Relaxed structures: Pbam Ca2SnO4(010) on Fd-3m C(111)

2 cells of Ca2SnO4(010) on 7 of C(111), with [101] along [2-31]; the film is strained by +1.9% and +0.3% in the plane and −1.0% along its normal. The learned potential PET-MAD placed the film on the substrate, for up to three pairs of terminations. DFT then relaxed up to 6 Å on each side of the interface, with the rest of the substrate held and the rest of the film rigid, and the same atoms of each slab alone.

The interface (98 C, 16 Ca, 7 H, 32 O and 8 Sn atoms), relaxed in r2SCAN+rVV10:
161
Lattice="-1.2582 6.5379 0 -5.0329 -4.3586 0 0 0 48" pbc="T T F"
H -5.031 -1.453 7.45
H -2.515 -1.453 7.45
H -3.773 0.726 7.45
H -1.257 0.726 7.45
H -5.031 2.905 7.45
H -2.515 2.905 7.45
H -1.257 5.085 7.45
C -5.032 -1.453 8.55
C -2.516 -1.453 8.55
C -3.774 0.726 8.55
C -1.258 0.726 8.55
C -5.032 2.905 8.55
C -2.516 2.905 8.55
C -1.258 5.085 8.55
C -5.032 -2.906 9.034
C -3.774 -0.727 9.034
C -1.258 -0.727 9.034
C -5.032 1.452 9.034
C -2.516 1.452 9.034
C -3.774 3.632 9.034
C -1.258 3.632 9.034
C -5.033 -2.906 10.576
C -3.775 -0.727 10.576
C -1.258 -0.727 10.576
C -5.033 1.452 10.576
C -2.516 1.452 10.576
C -3.775 3.632 10.576
C -1.258 3.632 10.576
C -3.774 -2.18 11.089
C -5.033 0 11.089
C -2.516 0 11.089
C -3.774 2.179 11.089
C -1.258 2.179 11.089
C -2.516 4.358 11.089
C -1.258 6.537 11.089
C -3.775 -2.179 12.626
C -5.033 0 12.626
C -2.517 0 12.626
C 0 0 12.626
C -3.775 2.179 12.626
C -1.258 2.179 12.626
C -2.517 4.359 12.626
C -5.033 -1.453 13.14
C -2.517 -1.453 13.14
C -3.775 0.726 13.14
C -1.258 0.726 13.14
C -5.033 2.906 13.14
C -2.517 2.906 13.14
C -1.258 5.085 13.14
C -5.033 -1.453 14.681
C -2.517 -1.453 14.681
C -3.775 0.726 14.681
C -1.258 0.726 14.681
C -5.033 2.906 14.681
C -2.517 2.906 14.681
C -1.258 5.085 14.681
C -5.033 -2.906 15.195
C -3.775 -0.726 15.195
C -1.258 -0.726 15.195
C -5.033 1.453 15.195
C -2.517 1.453 15.195
C -3.775 3.632 15.195
C -1.258 3.632 15.195
C -5.033 -2.906 16.736
C -3.775 -0.726 16.736
C -1.258 -0.726 16.736
C -5.033 1.453 16.736
C -2.517 1.453 16.736
C -3.775 3.632 16.736
C -1.258 3.632 16.736
C -3.775 -2.179 17.249
C -5.033 0 17.249
C -2.517 0 17.249
C 0 0 17.249
C -3.775 2.179 17.249
C -1.258 2.179 17.249
C -2.517 4.359 17.249
C -3.778 -2.18 18.793
C -5.035 0.002 18.8
C -2.516 0.001 18.788
C -0.004 -0.002 18.81
C -3.77 2.178 18.802
C -1.253 2.181 18.798
C -2.514 4.357 18.794
C -2.52 -1.457 19.268
C -5.036 -1.448 19.321
C -3.774 0.724 19.297
C -1.267 0.731 19.315
C -5.025 2.901 19.273
C -2.505 2.908 19.305
C -1.261 5.085 19.31
C -2.532 -1.458 20.823
C -5.022 -1.448 20.879
C -3.792 0.718 20.882
C -1.277 0.718 20.864
C -2.523 2.923 20.905
C -1.279 5.106 20.945
C -5.039 2.901 20.993
C -5.043 1.452 21.206
C -3.787 3.64 21.164
C -5.061 -2.904 21.364
C -3.762 -0.736 21.363
C -1.309 -0.735 21.362
C -2.54 1.473 21.392
C -1.23 3.652 21.456
O -2.548 1.454 22.794
O -1.126 3.64 22.845
Sn -2.524 -0.63 23.361
Sn -5.259 -2.664 23.495
O -3.236 -2.493 23.936
O -0.676 -0.172 24.179
Ca -5.693 0.356 25.045
Ca -3.161 2.51 25.022
O -3.358 0.13 25.068
O -0.809 2.387 25.261
O -5.171 2.353 26.276
O -2.69 4.519 26.268
Ca -3.774 -1.818 26.413
Ca -1.265 0.346 26.429
O -5.083 -0.315 27.664
O -2.571 1.853 27.663
Sn -4.68 1.752 28.126
Sn -2.163 3.931 28.126
O -4.272 3.824 28.601
O -1.755 6.004 28.601
Ca -4.325 -1.184 29.872
Ca -1.809 0.996 29.872
O -4.167 1.172 29.992
O -1.65 3.352 29.992
O -4.796 -3.186 31.054
O -2.28 -1.006 31.054
Ca -3.697 3.175 31.173
Ca -1.181 5.354 31.173
O -4.902 -0.534 32.445
O -2.385 1.646 32.445
Sn -5.309 -2.605 32.919
Sn -2.792 -0.426 32.919
O -3.199 -2.496 33.393
O -0.682 -0.317 33.393
Ca -5.662 0.333 34.664
Ca -3.145 2.512 34.664
O -3.302 0.155 34.784
O -0.786 2.334 34.784
O -5.19 2.334 35.845
O -2.673 4.513 35.845
Ca -3.775 -1.846 35.965
Ca -1.258 0.333 35.965
O -5.089 -0.324 37.233
O -2.573 1.856 37.233
Sn -4.683 1.747 37.706
Sn -2.167 3.926 37.706
O -4.273 3.818 38.139
O -1.757 5.997 38.139
Ca -4.348 -1.179 39.449
Ca -1.832 1 39.449
O -4.205 1.196 39.605
O -1.688 3.375 39.605
O -4.838 -3.159 40.549
O -2.321 -0.98 40.549
Ca -3.883 3.367 40.549
Ca -1.367 5.547 40.549

The slab of Fd-3m C(111) alone (98 C and 7 H atoms), relaxed in r2SCAN+rVV10:
105
Lattice="-1.2582 6.5379 0 -5.0329 -4.3586 0 0 0 28" pbc="T T F"
H -5.031 -1.453 7.022
H -2.515 -1.453 7.022
H -3.773 0.726 7.022
H -1.257 0.726 7.022
H -5.031 2.905 7.022
H -2.515 2.905 7.022
H -1.257 5.085 7.022
C -5.032 -1.453 8.122
C -2.516 -1.453 8.122
C -3.774 0.726 8.122
C -1.258 0.726 8.122
C -5.032 2.905 8.122
C -2.516 2.905 8.122
C -1.258 5.085 8.122
C -5.032 -2.906 8.606
C -3.774 -0.727 8.606
C -1.258 -0.727 8.606
C -5.032 1.452 8.606
C -2.516 1.452 8.606
C -3.774 3.632 8.606
C -1.258 3.632 8.606
C -5.033 -2.906 10.148
C -3.775 -0.727 10.148
C -1.258 -0.727 10.148
C -5.033 1.452 10.148
C -2.516 1.452 10.148
C -3.775 3.632 10.148
C -1.258 3.632 10.148
C -3.774 -2.18 10.66
C -5.033 0 10.66
C -2.516 0 10.66
C -3.774 2.179 10.66
C -1.258 2.179 10.66
C -2.516 4.358 10.66
C -1.258 6.537 10.66
C -3.775 -2.179 12.198
C -5.033 0 12.198
C -2.517 0 12.198
C 0 0 12.198
C -3.775 2.179 12.198
C -1.258 2.179 12.198
C -2.517 4.359 12.198
C -5.033 -1.453 12.712
C -2.517 -1.453 12.712
C -3.775 0.726 12.712
C -1.258 0.726 12.712
C -5.033 2.906 12.712
C -2.517 2.906 12.712
C -1.258 5.085 12.712
C -5.033 -1.453 14.253
C -2.517 -1.453 14.253
C -3.775 0.726 14.253
C -1.258 0.726 14.253
C -5.033 2.906 14.253
C -2.517 2.906 14.253
C -1.258 5.085 14.253
C -5.033 -2.906 14.766
C -3.775 -0.726 14.766
C -1.258 -0.726 14.766
C -5.033 1.453 14.766
C -2.517 1.453 14.766
C -3.775 3.632 14.766
C -1.258 3.632 14.766
C -5.033 -2.906 16.307
C -3.775 -0.726 16.307
C -1.258 -0.726 16.307
C -5.033 1.453 16.307
C -2.517 1.453 16.307
C -3.775 3.632 16.307
C -1.258 3.632 16.307
C -3.775 -2.179 16.821
C -5.033 0 16.821
C -2.517 0 16.821
C 0 0 16.821
C -3.775 2.179 16.821
C -1.258 2.179 16.821
C -2.517 4.359 16.821
C -3.775 -2.183 18.381
C -5.033 -0.004 18.379
C -2.515 -0.006 18.381
C -6.289 2.175 18.38
C -3.774 2.171 18.377
C -1.257 2.173 18.377
C -2.514 4.349 18.378
C -5.034 -1.457 18.863
C -2.513 -1.46 18.863
C -3.773 0.72 18.863
C -1.257 0.721 18.862
C -5.03 2.901 18.862
C -2.516 2.896 18.86
C -1.259 5.08 18.86
C -5.03 -1.431 20.545
C -3.776 0.747 20.548
C -2.515 2.924 20.544
C -2.514 -1.435 20.55
C -1.26 0.747 20.551
C -5.036 2.926 20.563
C -1.259 5.106 20.552
C -5.036 -2.885 20.82
C -3.772 -0.706 20.817
C -1.258 -0.705 20.82
C -5.034 1.472 20.82
C -2.519 1.472 20.817
C -3.774 3.65 20.818
C -1.258 3.653 20.811

The strained slab of Pbam Ca2SnO4(010) alone (16 Ca, 32 O and 8 Sn atoms), relaxed in r2SCAN+rVV10:
56
Lattice="-1.2582 6.5379 0 -5.0329 -4.3586 0 0 0 30.72" pbc="T T F"
O -4.857 -0.706 6.53
O -2.341 1.473 6.53
Sn -2.869 -0.46 7.114
Sn -0.352 1.719 7.114
O -3.292 -2.514 7.514
O -0.775 -0.335 7.514
Ca -5.767 0.344 8.681
Ca -3.25 2.523 8.682
O -3.417 0.173 8.928
O -0.901 2.353 8.928
O -5.295 2.341 9.914
O -2.779 4.521 9.914
Ca -3.88 -1.835 10.095
Ca -1.364 0.344 10.095
O -5.189 -0.322 11.333
O -2.673 1.858 11.333
Sn -4.783 1.748 11.779
Sn -2.267 3.927 11.779
O -4.375 3.821 12.254
O -1.859 6 12.254
Ca -4.429 -1.187 13.525
Ca -1.913 0.992 13.525
O -4.271 1.169 13.645
O -1.754 3.348 13.645
O -4.9 -3.189 14.707
O -2.383 -1.01 14.707
Ca -3.801 3.171 14.826
Ca -1.284 5.35 14.826
O -5.005 -0.537 16.098
O -2.489 1.642 16.098
Sn -2.896 -0.43 16.572
Sn -0.38 1.75 16.572
O -3.303 -2.5 17.046
O -0.786 -0.321 17.046
Ca -5.766 0.329 18.317
Ca -3.249 2.508 18.317
O -3.406 0.151 18.437
O -0.89 2.33 18.437
O -5.293 2.33 19.498
O -2.777 4.51 19.498
Ca -3.878 -1.85 19.618
Ca -1.362 0.329 19.618
O -5.193 -0.327 20.886
O -2.676 1.852 20.886
Sn -4.787 1.743 21.359
Sn -2.27 3.922 21.359
O -4.377 3.814 21.792
O -1.86 5.994 21.792
Ca -4.452 -1.183 23.102
Ca -1.936 0.996 23.102
O -4.309 1.192 23.258
O -1.792 3.372 23.258
O -4.941 -3.163 24.202
O -2.425 -0.984 24.202
Ca -3.987 3.363 24.202
Ca -1.47 5.543 24.202

The strained slab of Pbam Ca2SnO4(010) alone (16 Ca, 32 O and 8 Sn atoms), relaxed in r2SCAN+rVV10:
56
Lattice="-1.2582 6.5379 0 -5.0329 -4.3586 0 0 0 30.72" pbc="T T F"
Ca -5.65 1.668 6.535
O -3.436 1.655 6.523
Ca -3.133 3.847 6.535
O -0.92 3.834 6.523
O -4.07 -2.699 7.461
O -1.553 -0.519 7.461
Ca -3.926 -0.322 7.621
Ca -1.41 1.858 7.621
O -5.263 1.222 8.925
O -2.747 3.401 8.925
Sn -4.855 3.293 9.367
Sn -2.338 5.472 9.367
O -3.188 -1.174 9.829
O -0.672 1.005 9.829
Ca -4.506 0.347 11.109
Ca -1.99 2.526 11.109
O -4.348 2.707 11.23
O -1.831 4.887 11.23
O -4.974 -1.653 12.275
O -2.457 0.526 12.275
Ca -2.617 -1.831 12.394
Ca -0.1 0.348 12.394
O -5.079 0.999 13.666
O -2.563 3.178 13.666
Sn -5.486 -1.073 14.14
Sn -2.97 1.106 14.14
O -3.377 -0.964 14.614
O -0.86 1.215 14.614
Ca -5.84 1.865 15.885
Ca -3.323 4.044 15.885
O -3.48 1.687 16.006
O -0.964 3.866 16.006
O -4.109 -2.672 17.066
O -1.593 -0.492 17.066
Ca -3.952 -0.314 17.186
Ca -1.436 1.865 17.186
O -5.262 1.215 18.457
O -2.746 3.394 18.457
Sn -4.857 3.284 18.931
Sn -2.341 5.463 18.931
O -3.191 -1.183 19.374
O -0.674 0.996 19.374
Ca -4.5 0.332 20.607
Ca -1.984 2.511 20.607
O -4.343 2.692 20.795
O -1.827 4.871 20.795
O -4.963 -1.679 21.778
O -2.447 0.501 21.778
Ca -2.616 -1.846 22.035
Ca -0.099 0.333 22.035
O -5.093 1.017 23.213
O -2.577 3.196 23.213
Sn -5.514 -1.042 23.592
Sn -2.998 1.137 23.592
O -3.528 -0.794 24.196
O -1.011 1.385 24.196
